Relaxed structures: amorphous In70Sn25Ge5 oxide

A learned potential made each cell by melting and quenching, and DFT then relaxed it at 0 K.

A cell of the glass, with its volume free (Ge2In26O61Sn9), relaxed in r2SCAN+rVV10:
98
Lattice="10.9342 0 0 0 10.9342 0 0 0 10.9342" pbc="T T T"
In 10.68 3.5 0.058
O 8.469 1.076 0.204
O 3.364 2.07 0.377
In 2.727 6.035 0.363
O 4.382 7.415 0.546
Sn 10.349 0.438 0.931
O 8.86 4.194 0.895
O 1.266 4.602 0.936
O 9.855 7.143 0.923
O 1.458 0.049 0.997
O 6.872 6.456 1.07
Sn 7.626 2.637 1.175
O 4.33 4.955 1.359
O 7.711 9.429 1.522
In 0.444 8.422 1.59
O 3.771 9.953 1.582
O 5.996 1.291 1.819
O 10.58 2.244 1.804
In 5.806 9.979 1.807
In 3.604 3.107 2.118
In 8.635 5.922 2.069
O 1.878 6.981 2.147
O 10.22 10.028 2.41
Ge 2.466 10.777 2.426
Sn 5.462 6.311 2.514
In 1.025 5.297 3.088
O 8.067 2.332 3.161
O 3.143 1.165 3.33
O 5.349 8.268 3.278
O 1.75 9.48 3.367
O 6.986 5.379 3.526
In 8.546 9.441 3.468
O 9.93 4.847 3.612
O 8.799 7.429 3.639
O 5.058 3.222 3.652
O 2.3 3.758 3.705
In 10.047 2.761 3.796
O 3.986 6.079 3.849
Sn 6.29 1.677 3.859
In 2.863 7.818 3.918
O 6.53 10.558 3.925
O 0.188 1.099 4.26
O 1.14 6.769 4.613
In 2.008 1.995 4.994
In 8.444 5.892 4.97
In 4.052 4.468 5.08
In 5.669 9.132 5.253
O 9.04 9.858 5.469
O 0.397 3.392 5.726
O 6.614 1.935 5.766
O 3.752 8.369 5.791
In 10.734 0.053 5.985
O 3.669 2.67 6.194
O 1.857 0.337 6.327
O 5.454 5.774 6.358
In 0.823 6.373 6.522
O 9.462 6.904 6.531
O 8.116 4.539 6.58
O 2.772 5.258 6.685
O 4.972 10.575 6.845
O 6.857 8.572 6.891
Sn 5.249 1.626 7.145
Sn 8.887 8.745 7.188
In 2.951 9.811 7.225
O 9.867 1.471 7.32
Ge 6.539 4.779 7.322
In 3.865 6.88 7.475
O 10.727 9.544 7.513
Sn 10.846 3.197 7.637
O 1.813 7.828 7.737
O 5.506 3.52 7.93
O 0.153 5.195 8.019
In 3.325 3.808 8.204
In 9.131 5.657 8.481
O 6.557 0.999 8.631
O 4.37 8.611 8.562
Sn 6.197 9.69 8.647
O 3.869 1.662 8.716
O 8.265 10.018 8.697
O 1.518 3.026 8.836
O 7.074 5.61 8.785
In 8.691 1.191 9.01
O 9.653 7.63 9.029
O 9.444 3.526 9.136
Sn 0.558 8.726 9.177
O 2.139 10.187 9.22
O 3.869 5.606 9.324
O 6.775 8.102 9.773
In 2.028 1.238 9.931
O 10.869 1.445 10.151
In 5.752 6.279 10.285
In 5.224 1.589 10.409
O 5.303 10.39 10.423
In 3.546 9.099 10.553
O 1.675 7.91 10.656
O 10.386 9.622 10.688
O 6.333 3.263 10.793
In 8.538 8.452 10.792

A cell of the glass, with its volume free (Ge2In26O61Sn9), relaxed in r2SCAN+rVV10:
98
Lattice="10.9764 0 0 0 10.9764 0 0 0 10.9764" pbc="T T T"
O 10.27 5.319 0.358
O 7.544 6.081 0.61
O 1.485 1.888 0.728
In 8.083 10.637 0.747
O 6.757 1.329 0.837
O 4.675 3.283 0.773
Sn 0.397 3.593 0.859
O 1.592 9.931 1.037
Ge 3.348 10.028 1.042
O 3.846 0.735 1.076
O 10.27 8.024 1.067
O 4.885 5.977 1.178
In 0.726 6.496 1.451
Sn 0.298 0.489 1.577
In 3.471 4.698 1.943
In 5.298 1.757 2.208
O 1.398 4.605 2.301
O 10.483 2.361 2.39
In 6.539 6.475 2.374
O 9.535 10.629 2.372
O 6.91 10.024 2.453
O 3.492 9.248 2.628
In 9.902 8.477 3.046
O 4.188 3.265 3.448
O 7.138 4.704 3.389
O 8.165 7.245 3.421
O 1.096 0.541 3.46
O 10.783 6.408 3.481
In 5.309 9.488 3.593
O 5.38 7.406 3.826
O 0.997 8.591 3.777
O 3.066 5.906 3.889
In 8.023 10.963 4.01
O 6.445 1.594 4.169
In 9.062 5.312 4.159
Sn 2.291 10.032 4.249
Sn 10.798 2.034 4.353
O 4.036 10.956 4.516
In 5.963 3.662 4.67
O 9.173 9.278 4.763
Sn 1.336 6.845 4.889
O 9.468 3.445 4.971
In 2.784 3.781 4.98
Ge 4.357 6.705 5.143
O 6.561 9.888 5.243
O 9.459 0.867 5.308
In 7.541 7.932 5.424
O 3.06 7.898 5.501
O 1.271 2.37 5.694
O 1.204 5.002 5.667
O 4.468 4.946 5.777
O 8.661 6.116 6.019
O 1.417 10.454 5.996
In 5.416 0.589 6.078
O 3.959 2.323 6.312
O 5.785 7.087 6.262
In 10.471 9.705 6.298
O 0.211 7.667 6.403
In 8.332 2.316 6.544
O 6.548 3.499 6.667
O 8.54 8.459 7.222
In 2.342 0.717 7.363
O 7.04 0.851 7.43
In 0.789 3.722 7.397
O 4.15 10.73 7.491
Sn 4.671 3.738 7.624
Sn 9.747 6.824 7.575
O 9.789 2.801 7.897
O 2.76 4.393 7.984
O 10.026 10.572 8.043
In 6.047 6.93 8.301
O 10.774 5.269 8.375
O 3.794 7.358 8.481
In 7.931 9.94 8.52
O 6.009 8.982 8.557
O 1.45 1.987 8.712
O 8.167 6.246 8.945
Sn 4.002 9.281 8.851
O 5.135 5.175 9.019
O 2.119 10.039 9.019
O 4.647 2.251 9.072
In 10.393 1.194 9.26
O 10.309 7.799 9.316
In 9.224 4.281 9.483
In 2.711 5.902 9.475
In 6.551 1.697 9.716
O 8.238 0.584 9.792
O 7.315 3.594 9.758
In 0.714 9.055 10.219
In 3.097 2.337 10.48
O 7.944 8.927 10.542
O 10.084 2.756 10.608
Sn 8.928 7.217 10.7
O 2.235 4.303 10.813
O 1.836 7.246 10.849
O 4.326 9.258 10.833
O 10.483 10.776 10.841
In 6.028 4.711 10.887

A cell of the glass, with its volume free (Ge2In26O63Sn10), relaxed in r2SCAN+rVV10:
101
Lattice="11.0359 0 0 0 11.0359 0 0 0 11.0359" pbc="T T T"
O 8.882 0.251 0.15
Sn 3.418 3.985 0.095
O 1.821 5.4 0.073
Ge 10.779 7.441 0.077
O 2.519 1.885 0.296
O 7.421 5.254 0.368
In 2.926 7.278 0.504
O 1.152 8.541 0.72
In 10.029 1.991 0.821
Sn 6.269 6.684 1.143
In 6.699 3.45 1.23
In 8.388 9.708 1.376
O 3.71 10.664 1.422
O 10.681 3.656 1.901
O 10.693 6.79 1.875
O 2.861 4.011 2.014
Sn 1.036 5.097 2.019
O 4.679 7.788 1.95
O 0.067 0.786 2.171
In 2.137 0.808 2.178
O 7.66 7.804 2.211
O 5.448 2.137 2.355
O 6.893 10.737 2.423
O 5.688 5.172 2.472
O 2.33 6.723 2.477
In 5.116 9.778 2.614
In 0.9 8.442 2.816
O 8.04 3.187 2.947
O 9.821 9.394 2.911
In 4.148 3.323 3.585
Sn 4.089 6.634 3.644
In 6.937 1.514 3.714
Sn 9.055 7.638 3.732
O 2.901 1.728 3.837
In 9.956 3.67 3.942
O 1.635 10.133 3.867
O 0.703 4.836 4.027
In 10.539 0.129 4.086
In 6.874 4.971 4.23
O 8.805 5.738 4.267
O 5.889 6.998 4.433
O 10.964 7.674 4.539
O 3.615 5.015 4.639
O 4.649 9.522 4.553
O 8.476 0.668 4.737
O 5.937 3.081 4.914
O 2.795 7.565 4.861
O 0.059 2.019 4.995
In 1.319 6.188 5.454
O 8.358 8.515 5.479
Sn 2.85 9.476 5.54
In 2.067 1.843 5.706
O 9.022 3.544 5.824
In 5.957 8.383 5.98
O 10.395 10.476 6.056
O 6.751 5.265 6.288
O 3.051 0.212 6.407
Sn 8.409 10.609 6.44
O 3.657 3.101 6.557
In 10.439 8.436 6.577
O 6.495 10.335 6.594
In 8.759 5.362 6.794
O 10.614 6.358 6.81
O 1.442 8.617 6.796
Sn 5.865 3.626 6.968
In 10.193 2.401 7.09
O 4.073 9.001 7.208
O 1.918 5.402 7.384
O 5.863 1.785 7.614
O 1.16 2.174 7.57
In 4.817 11.008 7.717
Ge 3.099 4.196 7.772
O 6.414 7.665 7.849
O 8.852 0.991 7.962
O 4.653 4.974 8.11
O 9.101 9.373 8.089
O 10.038 4.069 8.439
O 7.309 3.753 8.543
O 8.578 6.272 8.678
In 2.166 9.041 8.68
In 0.332 5.663 8.775
In 5.035 6.87 9.092
O 0.921 10.585 9.144
O 3.417 0.37 9.24
In 7.909 8.116 9.234
In 7.244 1.753 9.258
O 2.626 3.461 9.307
Sn 1.717 1.446 9.401
O 0.573 7.61 9.444
In 9.974 10.773 9.505
O 6.121 0.117 9.807
O 3.534 8.078 9.793
Sn 8.626 4.663 9.877
O 10.879 1.761 10.002
O 10.266 5.702 10.633
O 6.374 7.893 10.61
O 5.144 2.931 10.83
O 9.385 8.566 10.839
O 8.304 2.858 10.88
In 4.558 0.849 10.984
O 4.553 5.793 11.002

A cell of the glass, with its volume free (Ge2In26O61Sn9), relaxed in r2SCAN+rVV10:
98
Lattice="10.9388 0 0 0 10.9388 0 0 0 10.9388" pbc="T T T"
In 3.756 8.835 0.027
Sn 1.615 6.052 0.071
O 3.621 2.696 0.166
O 9.433 1.755 0.52
O 0.421 4.376 0.513
Sn 4.47 4.849 0.6
O 7.348 9.888 0.603
O 1.334 1.299 0.697
O 1.87 9.367 0.743
In 5.428 1.539 0.824
O 5.756 6.29 1.205
O 10.184 10.046 1.239
O 8.446 7.317 1.279
In 7.487 5.267 1.528
O 2.741 4.99 1.553
O 0.532 6.804 1.575
In 2.045 3.023 1.691
O 5.654 3.612 1.7
Sn 10.672 1.011 1.932
O 4.101 8.413 2.037
In 10.201 8.241 2.313
O 8.928 4.21 2.409
In 10.807 5.067 2.6
O 6.098 1.04 2.692
In 2.391 9.371 2.748
In 7.547 10.501 2.796
O 0.286 2.895 2.927
In 5.133 6.956 3.117
O 9.138 0.893 3.287
O 1.073 0.236 3.381
O 3.01 2.418 3.426
O 6.522 8.814 3.718
In 5.028 2.863 3.763
O 3.743 10.56 3.836
In 8.621 2.789 3.888
O 7.005 6.198 3.859
O 9.777 6.689 3.865
O 0.831 8.564 3.876
O 9.079 9.262 3.929
O 1.38 5.434 4.111
O 4.687 5.055 4.244
O 6.814 3.199 4.72
Sn 8.139 7.587 4.708
O 4.166 7.84 4.815
Sn 2.598 0.967 4.851
Sn 5.124 9.624 4.909
In 10.857 10.239 4.902
In 0.998 3.737 5.24
In 0.468 6.999 5.221
O 6.776 0.093 5.356
O 9.745 3.487 5.439
O 4.322 1.76 5.548
In 6.458 5.004 5.697
In 3.479 5.997 5.691
O 1.067 1.812 5.887
O 1.78 10.312 5.982
O 9.654 0.176 6.326
O 8.221 6.199 6.31
O 2.756 4.199 6.388
O 7.807 8.756 6.471
Ge 8.018 10.53 6.543
O 0.187 5.258 6.58
O 4.594 10.092 6.746
O 2.154 7.274 6.825
O 5.137 5.977 7.02
O 10.529 7.925 6.995
In 5.51 1.033 7.071
Sn 9.295 4.439 7.159
O 7.367 3.903 7.384
In 2.797 9.25 7.487
In 0.208 1.303 7.768
O 7.349 0.268 8.015
Sn 0.684 6.479 8.111
In 8.655 7.534 8.053
In 3.241 3.715 8.304
O 4.855 2.361 8.446
O 9.944 2.965 8.416
O 1.919 2.155 8.749
O 9.713 5.781 8.723
In 5.048 6.761 8.92
O 4.152 8.58 8.95
O 1.92 10.386 9.049
O 1.857 5.154 9.137
O 10.256 0.158 9.22
In 6.595 3.416 9.22
O 4.955 4.733 9.585
O 6.962 7.465 9.56
O 0.905 7.567 9.772
O 9.146 8.788 9.76
In 8.405 0.367 10.096
Sn 2.672 0.997 10.161
O 6.86 1.691 10.319
In 0.288 9.55 10.272
In 9.756 3.564 10.442
O 7.888 4.459 10.544
O 3.556 6.641 10.703
O 4.227 0.013 10.908
Ge 7.853 8.295 10.881

A cell of the glass, with its volume free (Ge2In26O61Sn9), relaxed in r2SCAN+rVV10:
98
Lattice="10.8153 0 0 0 10.8153 0 0 0 10.8153" pbc="T T T"
O 6.942 3.856 0.13
In 8.856 2.603 0.435
O 5.569 6.608 0.44
In 9.14 10.238 0.73
O 2.377 7.272 0.792
Sn 7.477 5.646 0.876
Sn 6.029 8.559 0.937
O 1.545 9.823 0.933
In 3.648 5.686 0.996
O 4.3 9.576 0.965
In 5.462 2.78 1.36
O 9.278 4.476 1.353
O 1.817 4.436 1.512
O 10.586 6.685 1.461
O 7.137 10.097 1.588
Sn 2.917 0.323 1.677
O 7.614 7.511 1.699
Sn 0.971 8.199 1.956
O 9.216 1.07 2.097
O 1.546 1.811 2.212
O 10.104 9.259 2.402
O 4.166 1.673 2.583
O 4.554 4.388 2.593
O 7.053 2.378 2.65
In 0.04 5.068 2.764
O 7.053 5.082 2.812
O 4.346 6.917 2.966
In 2.741 3.347 3.103
In 7.318 0.437 3.314
In 8.736 7.953 3.34
In 0.019 1.135 3.368
Ge 5.544 5.728 3.499
O 2.595 10.571 3.629
O 1.475 7.869 3.841
O 10.296 3.279 3.94
In 8.175 3.543 3.936
O 1.665 4.974 4.134
O 9.69 6.364 4.228
O 5.554 10.559 4.211
O 6.694 6.968 4.518
O 8.035 9.53 4.562
In 2.935 6.571 4.701
In 3.958 0.909 4.797
O 0.053 10.739 5.015
O 4.873 5.299 5.128
In 5.983 8.835 5.12
O 8.057 1.509 5.229
O 2.692 2.687 5.166
In 1.792 9.499 5.244
O 5.443 2.311 5.533
O 3.814 8.304 5.493
O 7.576 4.372 5.708
In 0.876 3.772 5.776
In 10.064 7.06 6.141
In 9.105 10.626 6.165
Sn 6.461 5.999 6.4
Ge 6.816 1.827 6.512
In 4.106 3.737 6.51
O 2.63 5.26 6.602
O 3.166 10.736 6.558
O 1.134 8.006 6.661
O 10.182 2.728 6.786
O 0.022 5.325 6.968
O 6.076 7.952 7.074
O 9.239 8.722 7.128
O 6.947 0.191 7.302
O 8.239 6.303 7.333
In 8.858 4.267 7.455
In 4.098 8.786 7.499
O 5.415 4.957 7.756
O 10.204 0.255 7.896
O 7.282 2.776 7.917
O 4.4 2.294 8.005
Sn 1.711 6.208 8.103
O 1.73 2.3 8.384
Sn 3.114 0.835 8.546
In 0.128 9.208 8.499
Sn 10.574 2.023 8.665
O 3.274 7.369 8.774
In 8.118 7.889 8.813
O 2.03 9.926 8.858
O 4.638 10.286 8.879
O 0.261 7.171 9.058
In 5.632 3.497 9.263
O 9.555 3.744 9.349
Sn 6.556 0.205 9.359
O 1.464 4.889 9.627
O 6.709 9.044 9.878
O 9.523 8.993 10.014
O 8.345 0.864 10.112
O 8.409 6.228 10.05
In 2.943 8.806 10.348
O 5.695 1.622 10.392
In 10.43 5.637 10.39
O 2.968 1.2 10.637
In 1.969 3.073 10.638
O 0.063 1.952 10.654
O 4.089 3.907 10.737

A cell of the glass, with its volume free (GeIn26O61Sn10), relaxed in r2SCAN+rVV10:
98
Lattice="10.8414 0 0 0 10.8414 0 0 0 10.8414" pbc="T T T"
O 0.303 0.939 0.063
O 7.277 3.48 0.125
O 8.985 9.041 0.186
O 3.828 9.525 0.223
In 2.113 10.821 0.244
In 9.633 6.87 0.476
O 8.448 0.808 0.896
Ge 3.467 3.007 1.019
O 1.846 3.675 0.966
O 0.872 9.344 1.022
In 6.386 5.443 1.159
O 6.378 9.185 1.227
O 3.38 1.292 1.509
In 10.087 10.513 1.576
O 9.997 3.248 1.728
Sn 8.056 2.517 1.8
O 2.984 6.956 1.859
Sn 4.916 10.524 1.895
O 4.602 3.924 1.955
O 0.195 6.529 2.019
O 8.265 6.605 2.109
In 0.955 4.695 2.545
O 6.338 1.382 2.58
In 1.536 8.23 2.558
O 7.18 4.114 2.739
O 5.811 6.79 2.7
Sn 7.232 8.23 2.847
O 3.199 9.858 2.844
O 8.725 9.593 2.96
O 0.411 0.54 3.202
In 4.049 6.473 3.638
O 5.913 9.764 3.631
O 8.668 2.007 3.724
In 5.512 2.992 3.71
In 8.644 5.256 3.733
O 1.844 2.775 3.891
In 2.417 0.57 3.969
In 7.688 0.189 4.093
Sn 10.638 2.226 4.081
O 2.148 5.58 4.117
O 10.419 4.26 4.23
O 4.278 1.356 4.515
O 0.805 8.467 4.46
O 4.687 4.7 4.663
O 9.601 6.75 4.866
O 7.319 8.011 4.918
In 0.707 6.488 5.294
O 4.02 7.778 5.298
O 9.385 0.038 5.454
In 2.772 3.95 5.479
O 7.558 5.157 5.558
In 5.695 9.011 5.631
O 6.107 2.841 5.856
O 1.839 10.483 5.901
O 6.758 0.176 6.013
O 0.197 2.09 6.047
Sn 10.767 9.532 5.977
Sn 4.978 1.264 6.411
Sn 8.299 6.927 6.369
Sn 5.833 4.764 6.525
O 1.188 4.976 6.751
In 2.89 8.615 6.829
O 3.228 2.353 6.925
O 4.416 10.103 6.92
O 0.997 7.821 7.008
In 10.398 3.701 7.114
O 3.922 4.996 7.108
O 9.227 8.553 7.134
In 8.513 0.829 7.208
O 6.405 6.814 7.206
In 1.569 1.121 7.553
O 9.417 5.634 7.616
O 10.816 10.609 7.771
O 8.822 2.747 8.036
O 5.523 1.071 8.328
O 6.326 4.224 8.452
In 0.499 6.227 8.544
In 2.918 4.075 8.646
O 1.062 2.949 8.684
O 3.819 8.198 8.734
O 8.418 0.013 9.06
O 2.733 0.178 9.066
In 9.904 9.333 9.097
Sn 4.566 10.172 9.15
In 8.278 4.548 9.208
In 6.027 7.116 9.197
O 6.324 9.169 9.24
O 2.22 5.785 9.581
In 5.916 2.506 9.709
O 0.041 7.698 9.83
O 10.183 4.857 10.105
O 3.944 3.034 10.153
O 7.713 6.304 10.288
O 4.968 6.111 10.609
In 0.134 2.97 10.656
In 3.235 7.281 10.66
Sn 7.383 10.248 10.659
O 5.674 0.577 10.818
